Relaxed structures: R32 Ni3S2(10-11) on Fd-3m LiGa(100)

5 cells of Ni3S2(10-11) on 4 of LiGa(100), with [2-31-1] along [011]; the film is strained by −3.0% and −3.9% in the plane and +3.8% along its normal. The learned potential PET-MAD placed the film on the substrate, for up to three pairs of terminations. DFT then relaxed up to 6 Å on each side of the interface, with the rest of the substrate held and the rest of the film rigid, and the same atoms of each slab alone.

The interface (32 Ga, 32 Li, 45 Ni and 30 S atoms), relaxed in r2SCAN+rVV10:
139
Lattice="8.682 0 0 0 8.682 0 0 0 38.4" pbc="T T F"
Li 2.176 4.336 7.213
Li 6.517 4.336 7.213
Li 2.176 8.677 7.213
Li 6.517 8.677 7.213
Ga 0 2.173 7.631
Ga 4.341 2.173 7.631
Ga 0 6.514 7.631
Ga 4.341 6.514 7.631
Ga 0.002 0 9.131
Ga 4.343 0 9.131
Ga 0.002 4.341 9.131
Ga 4.343 4.341 9.131
Li 2.172 2.171 9.179
Li 6.513 2.171 9.179
Li 2.172 6.512 9.179
Li 6.513 6.512 9.179
Li 0.003 2.172 10.723
Li 4.344 2.172 10.723
Li 0.003 6.513 10.723
Li 4.344 6.513 10.723
Ga 2.171 4.34 10.752
Ga 6.512 4.34 10.752
Ga 2.171 8.681 10.752
Ga 6.512 8.681 10.752
Li 0.001 0.001 12.285
Li 4.342 0.001 12.285
Ga 2.171 2.17 12.303
Ga 6.512 2.17 12.303
Li 0.001 4.342 12.285
Li 4.342 4.342 12.285
Ga 2.171 6.511 12.303
Ga 6.512 6.511 12.303
Ga 8.679 6.51 13.827
Ga 0.001 2.16 13.86
Ga 4.358 2.172 13.857
Li 6.521 4.332 13.901
Li 2.146 4.419 13.885
Ga 4.344 6.513 13.893
Li 6.561 8.611 13.862
Li 2.177 8.651 13.916
Ga 4.407 0.004 15.362
Li 6.611 2.022 15.441
Li 2.112 2.261 15.407
Ga 4.317 4.347 15.389
Ga 8.678 4.348 15.45
Ga 0.018 8.651 15.454
Li 6.769 6.46 15.61
Li 1.827 6.538 15.666
Li 4.37 2.141 16.727
Li 4.317 6.55 16.752
Ga 2.23 0.07 16.92
Ga 6.494 4.22 16.97
Li 0.003 2.155 17.147
Ga 2.117 4.407 17.082
Ga 6.64 8.559 17.119
Li 8.643 5.717 18.127
Ga 2.378 2.198 18.287
Ga 6.289 2.057 18.37
Ga 6.181 6.351 18.437
Ga 2.495 6.704 18.466
Li 4.424 4.174 18.651
Li 4.194 0.167 18.89
Li 8.074 0.121 19.933
Ni 4.371 6.442 19.947
Li 0.981 3.798 20.149
Ni 3.331 2.493 20.416
Ni 7.079 5.175 20.372
S 1.702 1.078 20.626
Ni 5.632 1.567 20.595
S 7.275 2.957 20.552
S 0.173 6.307 20.741
Ni 1.948 7.585 20.655
S 3.566 4.602 20.787
S 5.46 8.106 20.837
Ni 3.646 0.365 21.696
Ni 5.435 3.793 21.657
Ni 0.133 2.024 21.806
Ni 1.889 5.482 21.841
Ni 7.159 7.206 21.817
Ni 3.226 3.723 22.849
Ni 4.933 7.22 22.83
Ni 1.479 0.3 22.862
S 7.976 0.264 22.876
S 4.499 1.999 22.852
Ni 6.638 1.995 22.873
S 1.022 3.705 22.886
S 6.215 5.44 22.88
Ni 8.38 5.446 22.886
S 2.76 7.239 22.868
Ni 7.149 0.68 24.902
S 1.928 1.129 24.914
Ni 3.672 2.423 24.901
S 7.131 2.855 24.911
Ni 0.202 4.153 24.912
S 3.656 4.589 24.912
Ni 5.393 5.895 24.893
S 0.19 6.329 24.902
Ni 1.933 7.641 24.902
S 5.395 8.061 24.912
Ni 3.702 0.254 25.962
Ni 0.23 1.99 25.962
Ni 5.439 3.727 25.962
Ni 1.966 5.463 25.962
Ni 7.175 7.199 25.962
Ni 1.508 0.233 27.023
S 8.015 0.219 27.01
S 4.542 1.956 27.01
Ni 6.718 1.969 27.023
S 1.07 3.692 27.01
Ni 3.245 3.706 27.023
S 6.279 5.428 27.01
Ni 8.454 5.442 27.023
S 2.806 7.165 27.01
Ni 4.981 7.178 27.023
Ni 7.19 0.59 29.026
Ni 3.717 2.326 29.026
Ni 0.244 4.062 29.026
Ni 5.454 5.799 29.026
Ni 1.981 7.535 29.026
S 1.938 1.051 29.063
S 7.147 2.787 29.063
S 3.674 4.524 29.063
S 0.202 6.26 29.063
S 5.411 7.996 29.063
Ni 3.703 0.202 30.145
Ni 0.231 1.938 30.145
Ni 5.44 3.674 30.145
Ni 1.967 5.411 30.145
Ni 7.176 7.147 30.145
Ni 1.439 0.104 31.065
Ni 6.648 1.841 31.065
Ni 3.175 3.577 31.065
Ni 8.384 5.314 31.065
Ni 4.911 7.05 31.065
S 7.993 0.196 31.221
S 4.521 1.933 31.221
S 1.048 3.669 31.221
S 6.257 5.405 31.221
S 2.784 7.142 31.221

The strained slab of R32 Ni3S2(10-11) alone (45 Ni and 30 S atoms), relaxed in r2SCAN+rVV10:
75
Lattice="8.682 0 0 0 8.682 0 0 0 24" pbc="T T F"
S 1.903 1.075 6.719
S 7.113 2.812 6.718
S 3.64 4.549 6.719
S 0.167 6.285 6.719
S 5.376 8.021 6.718
Ni 7.015 0.699 6.892
Ni 3.542 2.436 6.893
Ni 0.069 4.172 6.892
Ni 5.278 5.909 6.892
Ni 1.806 7.645 6.892
Ni 3.685 0.241 7.813
Ni 0.212 1.977 7.812
Ni 5.421 3.714 7.813
Ni 1.949 5.45 7.813
Ni 7.158 7.186 7.813
S 7.991 0.228 8.896
Ni 1.491 0.27 8.937
S 4.518 1.965 8.896
Ni 6.7 2.006 8.937
S 1.046 3.701 8.896
Ni 3.227 3.743 8.937
S 6.255 5.438 8.896
Ni 8.437 5.479 8.937
S 2.782 7.174 8.896
Ni 4.964 7.215 8.937
Ni 7.145 0.644 10.934
Ni 3.672 2.38 10.934
Ni 0.199 4.117 10.934
Ni 5.408 5.853 10.934
Ni 1.935 7.59 10.934
S 1.924 1.082 10.96
S 7.133 2.818 10.96
S 3.66 4.555 10.959
S 0.188 6.291 10.959
S 5.397 8.028 10.96
Ni 3.703 0.209 12.005
Ni 0.23 1.945 12.005
Ni 5.439 3.682 12.005
Ni 1.966 5.418 12.005
Ni 7.175 7.155 12.005
Ni 1.508 0.188 13.066
S 8.015 0.174 13.052
S 4.543 1.911 13.052
Ni 6.718 1.925 13.066
S 1.07 3.647 13.052
Ni 3.245 3.661 13.066
S 6.279 5.384 13.052
Ni 8.454 5.397 13.066
S 2.806 7.12 13.052
Ni 4.981 7.134 13.066
Ni 7.19 0.545 15.069
S 1.938 1.006 15.105
Ni 3.717 2.281 15.069
S 7.147 2.742 15.105
Ni 0.244 4.018 15.069
S 3.675 4.479 15.105
Ni 5.454 5.754 15.069
S 0.202 6.215 15.105
Ni 1.981 7.491 15.069
S 5.411 7.952 15.105
Ni 3.703 0.157 16.187
Ni 0.231 1.893 16.187
Ni 5.44 3.63 16.187
Ni 1.967 5.366 16.187
Ni 7.176 7.102 16.187
Ni 1.439 0.06 17.107
Ni 6.648 1.796 17.107
Ni 3.175 3.533 17.107
Ni 8.384 5.269 17.107
Ni 4.912 7.005 17.107
S 7.993 0.151 17.263
S 4.521 1.888 17.263
S 1.048 3.624 17.263
S 6.257 5.361 17.263
S 2.784 7.097 17.263
